Relaxed surfaces of SmNiSb2 (P4/nmm)

Miller indices refer to the conventional cell with roughly a = 4.3 Å, c = 9.4 Å. A slab's termination, or an adsorbate's site, needn't be the most stable one. Unless it was free, the lattice is the bulk crystal's, which may come from another functional.

A (001) slab (4 Ni, 8 Sb and 4 Sm atoms), relaxed in r2SCAN with the first 7 atoms held:
16
Lattice="4.3629 0 0 0 4.3629 0 0 0 32.2669" pbc="T T F"
Ni 3.272 1.091 12.555
Ni 1.091 3.272 12.555
Sb 1.091 1.091 13.834
Sm 3.272 3.272 14.886
Sb 3.272 1.091 17.381
Sb 1.091 3.272 17.381
Sm 1.091 1.091 19.876
Sb 3.272 1.091 7.701
Sb 1.091 3.272 7.701
Sm 1.091 1.091 10.246
Sb 3.272 3.272 11.263
Sb 3.272 3.272 20.841
Ni 3.272 1.091 22.223
Ni 1.091 3.272 22.223
Sb 1.091 1.091 23.624
Sm 3.272 3.272 24.129

A (001) slab (8 Ni, 16 Sb and 8 Sm atoms), relaxed in r2SCAN:
32
Lattice="4.3629 0 0 0 8.7259 0 0 0 34.7619" pbc="T T F"
Sb 3.272 3.596 7.584
Sb 1.091 5.405 7.905
Sm 1.091 3.283 10.334
Sm 1.091 7.47 10.472
Sb 3.272 0.969 11.091
Sb 3.272 5.346 11.336
Ni 1.091 1.141 12.444
Ni 3.272 3.056 12.52
Ni 3.272 7.571 12.55
Ni 1.091 5.526 12.629
Sb 1.091 3.281 13.818
Sb 1.091 7.704 13.863
Sm 3.272 1.1 14.854
Sm 3.272 5.453 14.868
Sb 1.091 1.089 17.375
Sb 3.272 3.274 17.386
Sb 1.091 5.448 17.388
Sb 3.272 7.641 17.374
Sm 1.091 3.263 19.908
Sm 1.091 7.636 19.893
Sb 3.272 1.082 20.944
Sb 3.272 5.385 20.899
Ni 3.272 7.563 22.133
Ni 1.091 1.307 22.242
Ni 1.091 5.518 22.212
Ni 3.272 3.222 22.318
Sb 1.091 7.743 23.426
Sb 1.091 3.394 23.671
Sm 3.272 5.619 24.29
Sm 3.272 1.08 24.428
Sb 3.272 7.684 26.857
Sb 1.091 0.767 27.178

A (101) slab (6 Ni, 12 Sb and 6 Sm atoms), relaxed in r2SCAN:
24
Lattice="4.3629 0 0 0 10.5913 0 0 0 26.4524" pbc="T T F"
Sb 1.091 7.58 7.581
Sb 1.091 2.9 8.182
Ni 3.272 8.179 8.558
Sm 3.272 5.442 9.269
Sm 1.091 10.4 9.326
Sb 3.272 2.249 10.038
Ni 1.091 7.53 10.135
Sb 3.272 8.633 10.959
Sb 1.091 5.428 11.598
Sb 1.091 1.215 12.272
Ni 3.272 6.504 12.354
Sm 3.272 3.58 13.152
Sm 1.091 8.617 13.301
Ni 1.091 5.693 14.098
Sb 3.272 0.39 14.18
Sb 3.272 6.768 14.854
Sb 1.091 3.564 15.493
Ni 3.272 4.666 16.317
Sb 1.091 9.947 16.414
Sm 3.272 1.796 17.127
Sm 1.091 6.754 17.184
Ni 1.091 4.017 17.894
Sb 3.272 9.296 18.27
Sb 3.272 4.616 18.872

A (102) slab (8 Ni, 16 Sb and 8 Sm atoms), relaxed in r2SCAN:
32
Lattice="4.3629 0 0 0 13.0108 0 0 0 28.5021" pbc="T T F"
Sb 1.091 5.727 7.685
Sb 3.272 0.072 8.609
Sm 3.272 3.418 8.834
Ni 3.272 6.169 8.833
Sb 1.091 11.539 9.75
Sm 1.091 8.003 10.07
Ni 1.091 5.04 10.171
Sb 1.091 2.569 10.917
Sb 3.272 5.902 11.264
Sb 3.272 9.979 11.743
Sm 3.272 0.308 11.827
Ni 3.272 3.437 11.941
Sb 1.091 8.618 13.263
Ni 1.091 2.141 13.374
Sm 1.091 5.198 13.442
Sb 1.091 12.706 14.11
Sb 3.272 2.918 14.392
Ni 3.272 0.472 15.129
Sm 3.272 10.425 15.06
Sb 3.272 7.005 15.239
Ni 1.091 12.187 16.561
Sm 1.091 2.305 16.675
Sb 1.091 5.645 16.759
Sb 1.091 9.722 17.238
Sb 3.272 0.044 17.586
Ni 3.272 10.584 18.331
Sm 3.272 7.621 18.432
Sb 3.272 4.085 18.752
Ni 1.091 9.455 19.669
Sm 1.091 12.206 19.668
Sb 1.091 2.541 19.893
Sb 3.272 9.897 20.817

A (201) slab (10 Ni, 20 Sb and 10 Sm atoms), relaxed in r2SCAN:
40
Lattice="4.3629 0 0 0 19.7888 0 0 0 26.6628" pbc="T T F"
Sb 1.091 8.148 7.503
Ni 3.272 8.97 8.347
Sm 1.091 11.259 8.658
Sb 3.272 13.715 8.899
Sb 1.091 3.851 9.008
Sm 3.272 6.421 9.597
Sb 1.091 17.781 9.657
Ni 1.091 8.685 10
Ni 3.272 18.562 10.544
Sb 3.272 9.909 10.608
Sm 1.091 1.084 10.817
Sb 3.272 3.535 11.027
Sb 1.091 13.381 10.999
Sm 3.272 15.843 11.449
Sb 1.091 6.946 11.898
Ni 1.091 18.199 12.171
Ni 3.272 8.141 12.421
Sb 3.272 19.436 12.81
Sm 1.091 10.543 12.856
Sb 3.272 12.978 13.267
Sb 1.091 2.963 13.396
Sm 3.272 5.399 13.807
Sb 1.091 16.294 13.853
Ni 1.091 7.8 14.242
Ni 3.272 17.531 14.492
Sb 3.272 8.995 14.765
Sm 1.091 0.098 15.214
Sb 1.091 12.406 15.636
Sb 3.272 2.561 15.663
Sm 3.272 14.857 15.846
Sb 1.091 6.032 16.055
Ni 1.091 17.168 16.119
Ni 3.272 7.256 16.663
Sb 3.272 17.949 17.005
Sm 1.091 9.52 17.066
Sb 3.272 12.09 17.655
Sb 1.091 2.226 17.764
Sm 3.272 4.682 18.005
Ni 1.091 6.971 18.316
Sb 3.272 7.793 19.16
